Relaxed structures: F-43m InP(100) on I-4 Cu2ZnSnSe4(100)

4 cells of InP(100) on 1 of Cu2ZnSnSe4(100), with [010] along [010]; the film is strained by −3.5% and −3.8% in the plane and +4.1% along its normal. The learned potential PET-MAD placed the film on the substrate, for up to three pairs of terminations. DFT then relaxed up to 6 Å on each side of the interface, with the rest of the substrate held and the rest of the film rigid, and the same atoms of each slab alone.

The interface (16 Cu, 32 In, 32 P, 32 Se, 8 Sn and 8 Zn atoms), relaxed in r2SCAN+rVV10:
128
Lattice="5.6784 0 0 0 11.3305 0 0 0 61.44" pbc="T T F"
Se 0.955 10.595 6.923
Se 4.841 0.908 7.05
Sn 0.591 3.031 8.133
Zn 2.81 0.097 8.435
Cu 0.47 9.152 8.654
Cu 2.75 5.533 9.296
Se 1.232 7.155 9.719
Se 4.369 4.069 9.829
Se 4.255 9.961 9.805
Se 1.506 1.418 10.003
Zn 5.605 5.606 11.248
Cu 5.67 11.322 11.218
Cu 2.875 2.86 11.295
Sn 2.828 8.493 11.306
Se 4.205 1.359 12.598
Se 1.518 4.307 12.642
Se 1.321 9.972 12.749
Se 4.312 7.024 12.794
Zn 2.839 0 14.115
Sn 0 2.833 14.115
Cu 2.839 5.665 14.115
Cu 0 8.498 14.115
Se 1.366 7.024 15.437
Se 4.357 9.972 15.482
Se 1.473 1.359 15.633
Se 4.161 4.307 15.588
Cu 0 0 16.954
Cu 2.839 2.833 16.954
Zn 0 5.665 16.954
Sn 2.839 8.498 16.954
Se 4.205 1.359 18.276
Se 1.518 4.307 18.321
Se 1.321 9.972 18.427
Se 4.312 7.024 18.472
Zn 2.839 0 19.794
Sn 0 2.833 19.794
Cu 2.839 5.665 19.794
Cu 0 8.498 19.794
Se 1.366 7.024 21.115
Se 4.357 9.972 21.16
Se 1.473 1.359 21.311
Se 4.161 4.307 21.267
Cu 0 0 22.633
Cu 2.839 2.833 22.633
Zn 0 5.665 22.633
Sn 2.839 8.498 22.633
Se 4.205 1.359 23.954
Se 1.518 4.307 23.999
Se 4.308 7.017 24.145
Se 1.317 9.971 24.104
Zn 2.825 0.017 25.464
Sn 5.674 2.835 25.469
Cu 2.852 5.656 25.475
Cu 5.663 8.497 25.458
Se 1.359 7.025 26.773
Se 4.333 9.962 26.828
Se 4.164 4.296 26.95
Se 1.467 1.364 26.986
Zn 0.154 5.509 28.296
Sn 2.717 8.595 28.279
Cu 0.023 11.286 28.333
Cu 2.787 2.882 28.369
Se 4.261 1.413 29.607
P 1.474 4.181 29.606
Se 4.32 7.02 29.703
P 1.288 10.072 29.684
In 2.839 0.008 31.25
In 0.049 2.885 31.19
In 2.708 5.51 31.281
In 0.103 8.578 31.322
P 1.406 1.426 32.771
P 4.272 4.228 32.781
P 1.437 7.064 32.806
P 4.253 9.921 32.791
In 0.01 0.012 34.315
In 2.838 2.821 34.309
In 5.662 5.652 34.321
In 2.849 8.497 34.328
P 4.26 1.413 35.848
P 1.42 4.245 35.848
P 4.26 7.078 35.848
P 1.42 9.911 35.848
In 0.001 2.829 37.38
In 2.84 5.662 37.38
In 0.001 8.494 37.38
In 2.84 11.327 37.38
P 1.42 1.413 38.913
P 4.26 4.245 38.913
P 1.42 7.078 38.913
P 4.26 9.911 38.913
In 2.84 2.829 40.445
In 0.001 5.662 40.445
In 2.84 8.494 40.445
In 0.001 11.327 40.445
P 4.26 1.413 41.977
P 1.42 4.245 41.977
P 4.26 7.078 41.977
P 1.42 9.911 41.977
In 0.001 2.829 43.509
In 2.84 5.662 43.509
In 0.001 8.494 43.509
In 2.84 11.327 43.509
P 1.42 1.413 45.041
P 4.26 4.245 45.041
P 1.42 7.078 45.041
P 4.26 9.911 45.041
In 2.84 2.829 46.574
In 0.001 5.662 46.574
In 2.84 8.494 46.574
In 0.001 11.327 46.574
P 4.26 1.413 48.106
P 1.42 4.245 48.106
P 4.26 7.078 48.106
P 1.42 9.911 48.106
In 0.015 2.841 49.639
In 2.83 5.648 49.644
In 0.015 8.506 49.639
In 2.83 11.313 49.644
P 1.423 1.417 51.193
P 4.262 4.241 51.193
P 1.423 7.082 51.193
P 4.262 9.906 51.193
In 5.388 0.295 52.677
In 3.146 2.526 52.69
In 5.388 5.96 52.677
In 3.146 8.192 52.69
P 4.239 1.369 54.529
P 4.239 7.035 54.529

The strained slab of F-43m InP(100) alone (32 In and 32 P atoms), relaxed in r2SCAN+rVV10:
64
Lattice="5.6784 0 0 0 11.3305 0 0 0 38.4" pbc="T T F"
P 1.299 4.375 6.656
P 1.313 10.021 6.652
In 0.323 3.112 8.487
In 2.562 5.345 8.492
In 0.32 8.773 8.484
In 2.558 11.005 8.492
P 1.441 1.407 9.993
P 4.265 4.219 9.992
P 1.441 7.073 9.994
P 4.266 9.885 9.991
In 5.667 0.005 11.531
In 2.846 2.821 11.548
In 5.668 5.67 11.531
In 2.846 8.486 11.548
P 4.255 1.41 13.069
P 1.416 4.243 13.069
P 4.255 7.075 13.069
P 1.416 9.908 13.069
In 5.675 2.827 14.601
In 2.836 5.659 14.601
In 5.675 8.492 14.601
In 2.836 11.324 14.601
P 1.416 1.41 16.133
P 4.255 4.243 16.133
P 1.416 7.075 16.133
P 4.255 9.908 16.133
In 2.836 2.827 17.665
In 5.675 5.659 17.665
In 2.836 8.492 17.665
In 5.675 11.324 17.665
P 4.255 1.41 19.198
P 1.416 4.243 19.198
P 4.255 7.075 19.198
P 1.416 9.908 19.198
In 5.675 2.827 20.73
In 2.836 5.659 20.73
In 5.675 8.492 20.73
In 2.836 11.324 20.73
P 1.416 1.41 22.262
P 4.255 4.243 22.262
P 1.416 7.075 22.262
P 4.255 9.908 22.262
In 2.836 2.827 23.794
In 5.675 5.659 23.794
In 2.836 8.492 23.794
In 5.675 11.324 23.794
P 4.255 1.41 25.326
P 1.416 4.243 25.326
P 4.255 7.075 25.326
P 1.416 9.908 25.326
In 0.011 2.838 26.86
In 2.825 5.645 26.864
In 0.011 8.503 26.86
In 2.825 11.311 26.864
P 1.419 1.414 28.414
P 4.258 4.238 28.413
P 1.419 7.079 28.414
P 4.258 9.904 28.413
In 5.384 0.292 29.897
In 3.142 2.524 29.91
In 5.384 5.957 29.897
In 3.142 8.189 29.91
P 4.235 1.367 31.75
P 4.235 7.032 31.75

The interface (16 Cu, 32 In, 32 P, 32 Se, 8 Sn and 8 Zn atoms), relaxed in r2SCAN+rVV10:
128
Lattice="5.6784 0 0 0 11.3305 0 0 0 61.44" pbc="T T F"
Se 1.311 4.441 6.728
Se 4.395 1.289 6.806
Sn 0.035 2.936 8.191
Cu 2.566 5.009 8.518
Zn 3.072 0.709 8.576
Cu 0.001 8.505 9.428
Se 1.52 6.89 9.724
Se 4.139 10.083 9.769
Se 4.228 4.235 9.928
Se 1.338 1.431 9.96
Cu 2.819 2.809 11.261
Zn 5.675 5.664 11.269
Sn 2.82 8.485 11.303
Cu 5.63 11.252 11.263
Se 4.205 1.359 12.61
Se 1.518 4.307 12.655
Se 4.312 7.024 12.806
Se 1.321 9.972 12.762
Zn 2.839 0 14.128
Sn 0 2.833 14.128
Cu 2.839 5.665 14.128
Cu 0 8.498 14.128
Se 1.366 7.024 15.449
Se 4.357 9.972 15.494
Se 1.473 1.359 15.646
Se 4.161 4.307 15.601
Cu 0 0 16.967
Cu 2.839 2.833 16.967
Zn 0 5.665 16.967
Sn 2.839 8.498 16.967
Se 4.205 1.359 18.289
Se 1.518 4.307 18.333
Se 1.321 9.972 18.44
Se 4.312 7.024 18.485
Zn 2.839 0 19.806
Sn 0 2.833 19.806
Cu 2.839 5.665 19.806
Cu 0 8.498 19.806
Se 1.366 7.024 21.128
Se 4.357 9.972 21.173
Se 1.473 1.359 21.324
Se 4.161 4.307 21.279
Cu 0 0 22.645
Cu 2.839 2.833 22.645
Zn 0 5.665 22.645
Sn 2.839 8.498 22.645
Se 4.205 1.359 23.967
Se 1.518 4.307 24.012
Se 1.289 9.941 24.119
Se 4.312 7 24.174
Sn 5.589 2.925 25.441
Cu 2.926 5.58 25.545
Zn 2.828 11.311 25.459
Cu 0.04 8.415 25.551
Se 1.399 1.44 26.84
Se 1.474 6.99 26.825
Se 4.245 9.851 26.82
Se 4.211 4.265 27.14
Cu 5.57 11.304 28.088
Cu 2.731 2.838 28.42
Zn 0.291 5.602 28.449
Sn 2.558 8.685 28.57
Se 3.018 0.583 29.468
P 1.697 4.299 29.774
Se 4.649 7.329 29.801
P 0.843 0.143 30.054
In 0.634 9.104 31.257
In 0.42 2.863 31.4
In 3.1 5.74 31.357
In 3.888 0.875 31.874
P 1.893 7.462 32.824
P 4.761 4.56 32.891
P 4.794 10.182 33.025
P 1.956 1.842 33.141
In 0.477 6.052 34.435
In 0.507 0.336 34.538
In 3.274 8.814 34.496
In 3.387 3.291 34.567
P 4.753 1.79 36.047
P 1.914 4.623 36.047
P 4.753 7.455 36.047
P 1.914 10.288 36.047
In 3.334 0.374 37.579
In 0.494 3.207 37.579
In 3.334 6.039 37.579
In 0.494 8.872 37.579
P 1.914 1.79 39.111
P 4.753 4.623 39.111
P 1.914 7.455 39.111
P 4.753 10.288 39.111
In 0.494 0.374 40.644
In 3.334 3.207 40.644
In 0.494 6.039 40.644
In 3.334 8.872 40.644
P 4.753 1.79 42.176
P 1.914 4.623 42.176
P 4.753 7.455 42.176
P 1.914 10.288 42.176
In 3.334 0.374 43.708
In 0.494 3.207 43.708
In 3.334 6.039 43.708
In 0.494 8.872 43.708
P 1.914 1.79 45.24
P 4.753 4.623 45.24
P 1.914 7.455 45.24
P 4.753 10.288 45.24
In 0.494 0.374 46.773
In 3.334 3.207 46.773
In 0.494 6.039 46.773
In 3.334 8.872 46.773
P 4.753 1.79 48.305
P 1.914 4.623 48.305
P 4.753 7.455 48.305
P 1.914 10.288 48.305
In 3.323 0.36 49.842
In 0.508 3.218 49.838
In 3.323 6.025 49.842
In 0.508 8.883 49.838
P 1.917 1.794 51.392
P 4.756 4.618 51.392
P 1.917 7.459 51.392
P 4.756 10.284 51.392
In 0.204 0.672 52.876
In 3.64 2.904 52.889
In 0.204 6.337 52.876
In 3.64 8.569 52.889
P 4.733 1.747 54.728
P 4.733 7.412 54.728

The interface (16 Cu, 32 In, 32 P, 32 Se, 8 Sn and 8 Zn atoms), relaxed in r2SCAN+rVV10:
128
Lattice="5.6784 0 0 0 11.3305 0 0 0 60.48" pbc="T T F"
Se 0.955 10.595 6.754
Se 4.841 0.908 6.882
Sn 0.591 3.031 7.965
Zn 2.81 0.097 8.266
Cu 0.47 9.152 8.485
Cu 2.75 5.533 9.128
Se 1.232 7.155 9.55
Se 4.255 9.961 9.637
Se 4.369 4.069 9.66
Se 1.506 1.418 9.834
Cu 5.67 11.322 11.049
Cu 2.875 2.86 11.126
Zn 5.605 5.606 11.079
Sn 2.828 8.493 11.137
Se 4.205 1.359 12.429
Se 1.518 4.307 12.474
Se 4.312 7.024 12.625
Se 1.321 9.972 12.58
Zn 2.839 0 13.947
Sn 0 2.833 13.947
Cu 2.839 5.665 13.947
Cu 0 8.498 13.947
Se 1.366 7.024 15.268
Se 4.357 9.972 15.313
Se 4.161 4.307 15.419
Se 1.473 1.359 15.464
Cu 0 0 16.786
Cu 2.839 2.833 16.786
Zn 0 5.665 16.786
Sn 2.839 8.498 16.786
Se 4.205 1.359 18.107
Se 1.518 4.307 18.152
Se 4.312 7.024 18.303
Se 1.321 9.972 18.259
Zn 2.839 0 19.625
Sn 0 2.833 19.625
Cu 2.839 5.665 19.625
Cu 0 8.498 19.625
Se 1.366 7.024 20.947
Se 4.357 9.972 20.991
Se 1.473 1.359 21.143
Se 4.161 4.307 21.098
Cu 0 0 22.464
Cu 2.839 2.833 22.464
Zn 0 5.665 22.464
Sn 2.839 8.498 22.464
Se 4.205 1.359 23.786
Se 1.518 4.307 23.831
Se 1.348 9.991 23.949
Se 4.335 7.068 23.975
Sn 5.675 2.821 25.331
Cu 2.825 5.723 25.26
Zn 2.953 11.289 25.33
Cu 5.662 8.554 25.355
Se 1.394 7.091 26.59
Se 4.161 4.384 26.708
Se 1.484 1.254 26.829
Se 4.339 9.951 26.807
Cu 2.437 3.229 27.68
Zn 5.622 5.858 28.118
Cu 0.528 10.752 28.089
Sn 2.419 8.829 28.309
Se 1.08 4.103 29.316
Se 4.276 7.364 29.559
In 1.2 0.172 30.512
In 2.689 5.566 30.681
P 3.315 10.421 31.617
P 0.974 7.094 31.77
P 0.07 2.218 31.977
P 4.156 3.844 32.059
In 2.165 8.774 33.248
In 4.757 0.25 33.389
In 2.111 3.021 33.383
In 5.157 5.879 33.402
P 3.571 7.298 34.84
P 0.669 10.152 34.835
P 3.469 1.649 34.999
P 0.771 4.439 34.987
In 2.129 0.209 36.447
In 4.968 3.042 36.447
In 2.129 5.874 36.447
In 4.968 8.707 36.447
P 0.709 1.625 37.98
P 3.548 4.458 37.98
P 0.709 7.291 37.98
P 3.548 10.123 37.98
In 4.968 0.209 39.512
In 2.129 3.042 39.512
In 4.968 5.874 39.512
In 2.129 8.707 39.512
P 3.548 1.625 41.044
P 0.709 4.458 41.044
P 3.548 7.291 41.044
P 0.709 10.123 41.044
In 2.129 0.209 42.576
In 4.968 3.042 42.576
In 2.129 5.874 42.576
In 4.968 8.707 42.576
P 0.709 1.625 44.108
P 3.548 4.458 44.108
P 0.709 7.291 44.108
P 3.548 10.123 44.108
In 4.968 0.209 45.641
In 2.129 3.042 45.641
In 4.968 5.874 45.641
In 2.129 8.707 45.641
P 3.548 1.625 47.173
P 0.709 4.458 47.173
P 3.548 7.291 47.173
P 0.709 10.123 47.173
In 2.129 0.209 48.705
In 4.968 3.042 48.705
In 2.129 5.874 48.705
In 4.968 8.707 48.705
P 0.701 1.631 50.227
P 3.553 4.45 50.229
P 0.701 7.297 50.227
P 3.553 10.115 50.229
In 4.968 0.21 51.775
In 2.125 3.042 51.777
In 4.968 5.875 51.775
In 2.125 8.707 51.777
P 3.287 1.363 53.383
P 0.971 4.723 53.386
P 3.287 7.029 53.383
P 0.971 10.389 53.386
In 4.959 3.052 53.661
In 4.959 8.717 53.661

The strained slab of F-43m InP(100) alone (32 In and 32 P atoms), relaxed in r2SCAN+rVV10:
64
Lattice="5.6784 0 0 0 11.3305 0 0 0 35.84" pbc="T T F"
In 2.1 0.256 6.799
In 2.098 5.92 6.801
P 0.427 1.927 7.105
P 3.772 4.249 7.107
P 0.425 7.592 7.108
P 3.774 9.915 7.107
In 4.939 0.257 8.72
In 2.1 3.087 8.723
In 4.937 5.92 8.721
In 2.1 8.754 8.722
P 3.514 1.665 10.264
P 0.685 4.511 10.263
P 3.513 7.331 10.264
P 0.685 10.176 10.263
In 2.099 0.256 11.791
In 4.938 3.088 11.791
In 2.099 5.921 11.791
In 4.938 8.754 11.791
P 0.679 1.672 13.323
P 3.519 4.505 13.323
P 0.679 7.337 13.323
P 3.519 10.17 13.323
In 4.938 0.256 14.856
In 2.099 3.088 14.856
In 4.938 5.921 14.856
In 2.099 8.754 14.856
P 3.519 1.672 16.388
P 0.679 4.505 16.388
P 3.519 7.337 16.388
P 0.679 10.17 16.388
In 2.099 0.256 17.92
In 4.938 3.088 17.92
In 2.099 5.921 17.92
In 4.938 8.754 17.92
P 0.679 1.672 19.452
P 3.519 4.505 19.452
P 0.679 7.337 19.452
P 3.519 10.17 19.452
In 4.938 0.256 20.985
In 2.099 3.088 20.985
In 4.938 5.921 20.985
In 2.099 8.754 20.985
P 3.519 1.672 22.517
P 0.679 4.505 22.517
P 3.519 7.337 22.517
P 0.679 10.17 22.517
In 2.099 0.256 24.049
In 4.938 3.088 24.049
In 2.099 5.921 24.049
In 4.938 8.754 24.049
P 0.671 1.678 25.571
P 3.523 4.497 25.572
P 0.671 7.343 25.571
P 3.523 10.162 25.572
In 4.938 0.257 27.119
In 2.095 3.088 27.121
In 4.938 5.922 27.119
In 2.095 8.754 27.121
P 3.257 1.41 28.727
P 0.942 4.77 28.73
P 3.257 7.075 28.727
P 0.942 10.435 28.73
In 4.93 3.099 29.005
In 4.93 8.764 29.005
